Relaxed surfaces of Ru3Ni3Al4Te2 (P-4m2)

Miller indices refer to the conventional cell with roughly a = 4.0 Å, c = 12.4 Å. A slab's termination, or an adsorbate's site, needn't be the most stable one. Unless it was free, the lattice is the bulk crystal's, which may come from another functional.

A (001) slab (4 Al, 3 Ni, 3 Ru and 2 Te atoms), relaxed in r2SCAN:
12
Lattice="3.9704 0 0 0 3.9704 0 0 0 23.9826" pbc="T T F"
Te 1.985 0 7.206
Ru 0 0 8.907
Ni 1.985 1.985 8.858
Al 0 1.985 10.38
Al 1.985 0 10.474
Ru 0 0 11.991
Ni 1.985 1.985 11.991
Al 0 1.985 13.508
Al 1.985 0 13.603
Ru 0 0 15.075
Ni 1.985 1.985 15.125
Te 0 1.985 16.777

A (001) slab with H added as an adsorbate (16 Al, 1 H, 12 Ni, 12 Ru and 8 Te atoms), relaxed in r2SCAN with the first 28 atoms held:
49
Lattice="7.9407 0 0 0 7.9407 0 0 0 23.9826" pbc="T T F"
Te 1.985 0 5.956
Te 5.956 0 5.956
Te 1.985 3.97 5.956
Te 5.956 3.97 5.956
Ni 1.985 1.985 7.608
Ni 5.956 1.985 7.608
Ni 1.985 5.956 7.608
Ni 5.956 5.956 7.608
Ru 0 0 7.657
Ru 3.97 0 7.657
Ru 0 3.97 7.657
Ru 3.97 3.97 7.657
Al 0 1.985 9.13
Al 3.97 1.985 9.13
Al 0 5.956 9.13
Al 3.97 5.956 9.13
Al 1.985 0 9.224
Al 5.956 0 9.224
Al 1.985 3.97 9.224
Al 5.956 3.97 9.224
Ru 0 0 10.741
Ru 3.97 0 10.741
Ni 1.985 1.985 10.741
Ni 5.956 1.985 10.741
Ru 0 3.97 10.741
Ru 3.97 3.97 10.741
Ni 1.985 5.956 10.741
Ni 5.956 5.956 10.741
Al 1.985 0.013 12.259
Al 3.973 1.985 12.265
Al 7.938 1.985 12.265
Al 3.972 5.954 12.258
Al 7.939 5.954 12.258
Al 1.985 3.975 12.352
Al 5.956 3.966 12.351
Al 5.956 7.94 12.356
Ru 0.004 3.974 13.828
Ru 3.966 3.974 13.828
Ru 0.052 7.933 13.843
Ru 3.918 7.933 13.843
Ni 1.985 1.994 13.886
Ni 5.956 1.961 13.887
Ni 1.985 5.976 13.932
Ni 5.956 5.968 13.869
H 1.985 7.69 14.169
Te 3.996 2.001 15.55
Te 7.915 2.001 15.55
Te 4.049 5.926 15.566
Te 7.862 5.926 15.566

A (001) slab with H added as an adsorbate (16 Al, 1 H, 12 Ni, 12 Ru and 8 Te atoms), relaxed in r2SCAN with the first 28 atoms held:
49
Lattice="7.9407 0 0 0 7.9407 0 0 0 23.9826" pbc="T T F"
Te 1.985 0 5.956
Te 5.956 0 5.956
Te 1.985 3.97 5.956
Te 5.956 3.97 5.956
Ni 1.985 1.985 7.608
Ni 5.956 1.985 7.608
Ni 1.985 5.956 7.608
Ni 5.956 5.956 7.608
Ru 0 0 7.657
Ru 3.97 0 7.657
Ru 0 3.97 7.657
Ru 3.97 3.97 7.657
Al 0 1.985 9.13
Al 3.97 1.985 9.13
Al 0 5.956 9.13
Al 3.97 5.956 9.13
Al 1.985 0 9.224
Al 5.956 0 9.224
Al 1.985 3.97 9.224
Al 5.956 3.97 9.224
Ru 0 0 10.741
Ru 3.97 0 10.741
Ni 1.985 1.985 10.741
Ni 5.956 1.985 10.741
Ru 0 3.97 10.741
Ru 3.97 3.97 10.741
Ni 1.985 5.956 10.741
Ni 5.956 5.956 10.741
Al 1.986 0 12.249
Al 3.972 1.986 12.261
Al 7.939 1.986 12.261
Al 3.972 5.954 12.261
Al 7.939 5.954 12.261
Al 5.955 0 12.353
Al 1.985 3.97 12.356
Al 5.955 3.97 12.35
Ru 0.055 0 13.84
Ru 3.918 0 13.84
Ru 0.003 3.97 13.825
Ru 3.966 3.97 13.826
Ni 1.986 1.967 13.91
Ni 5.956 1.967 13.876
Ni 1.986 5.974 13.91
Ni 5.956 5.974 13.876
H 1.977 0 14.157
Te 4.023 2.007 15.557
Te 7.889 2.008 15.557
Te 4.023 5.934 15.557
Te 7.889 5.932 15.557

A (001) slab with H added as an adsorbate (16 Al, 1 H, 12 Ni, 12 Ru and 8 Te atoms), relaxed in r2SCAN with the first 28 atoms held:
49
Lattice="7.9407 0 0 0 7.9407 0 0 0 23.9826" pbc="T T F"
Te 1.985 0 5.956
Te 5.956 0 5.956
Te 1.985 3.97 5.956
Te 5.956 3.97 5.956
Ni 1.985 1.985 7.608
Ni 5.956 1.985 7.608
Ni 1.985 5.956 7.608
Ni 5.956 5.956 7.608
Ru 0 0 7.657
Ru 3.97 0 7.657
Ru 0 3.97 7.657
Ru 3.97 3.97 7.657
Al 0 1.985 9.13
Al 3.97 1.985 9.13
Al 0 5.956 9.13
Al 3.97 5.956 9.13
Al 1.985 0 9.224
Al 5.956 0 9.224
Al 1.985 3.97 9.224
Al 5.956 3.97 9.224
Ru 0 0 10.741
Ru 3.97 0 10.741
Ni 1.985 1.985 10.741
Ni 5.956 1.985 10.741
Ru 0 3.97 10.741
Ru 3.97 3.97 10.741
Ni 1.985 5.956 10.741
Ni 5.956 5.956 10.741
Al 0 1.966 12.255
Al 3.97 1.979 12.26
Al 1.998 3.97 12.327
Al 5.942 3.97 12.327
Al 0 5.975 12.255
Al 3.97 5.962 12.26
Al 1.98 0 12.377
Al 5.961 0 12.377
Ru 0 3.97 13.73
Ru 3.97 0 13.844
Ru 3.97 3.97 13.816
Ni 1.991 1.998 13.886
Ni 5.949 1.998 13.886
Ni 1.991 5.943 13.886
Ni 5.949 5.943 13.886
Ru 0 0 13.951
Te 0 2.141 15.522
Te 0 5.8 15.522
H 0 0 15.571
Te 3.97 1.995 15.553
Te 3.97 5.945 15.553

A (001) slab with O2H added as an adsorbate (16 Al, 1 H, 12 Ni, 2 O, 12 Ru and 8 Te atoms), relaxed in r2SCAN with the first 28 atoms held:
51
Lattice="7.9407 0 0 0 7.9407 0 0 0 23.9826" pbc="T T F"
Te 1.985 0 5.956
Te 5.956 0 5.956
Te 1.985 3.97 5.956
Te 5.956 3.97 5.956
Ni 1.985 1.985 7.608
Ni 5.956 1.985 7.608
Ni 1.985 5.956 7.608
Ni 5.956 5.956 7.608
Ru 0 0 7.657
Ru 3.97 0 7.657
Ru 0 3.97 7.657
Ru 3.97 3.97 7.657
Al 0 1.985 9.13
Al 3.97 1.985 9.13
Al 0 5.956 9.13
Al 3.97 5.956 9.13
Al 1.985 0 9.224
Al 5.956 0 9.224
Al 1.985 3.97 9.224
Al 5.956 3.97 9.224
Ru 0 0 10.741
Ru 3.97 0 10.741
Ni 1.985 1.985 10.741
Ni 5.956 1.985 10.741
Ru 0 3.97 10.741
Ru 3.97 3.97 10.741
Ni 1.985 5.956 10.741
Ni 5.956 5.956 10.741
Al -0.001 1.986 12.231
Al 3.963 5.956 12.246
Al 3.971 1.984 12.258
Al 1.981 3.982 12.345
Al 5.96 3.984 12.341
Al 7.937 5.956 12.269
Al 1.981 7.928 12.348
Al 5.961 7.927 12.341
Ru 7.937 0.013 13.826
Ni 1.95 1.985 13.844
Ni 5.993 1.985 13.815
Ru 3.972 3.995 13.827
Ru 7.938 3.96 13.824
Ru 3.975 7.91 13.825
Ni 1.968 5.954 13.895
Ni 5.947 5.955 13.889
Te 3.933 1.992 15.385
Te 3.956 5.948 15.546
Te 7.922 5.955 15.532
Te 7.93 1.984 15.551
O 3.297 2.089 17.408
H 1.811 3.231 17.567
O 2.764 3.387 17.678
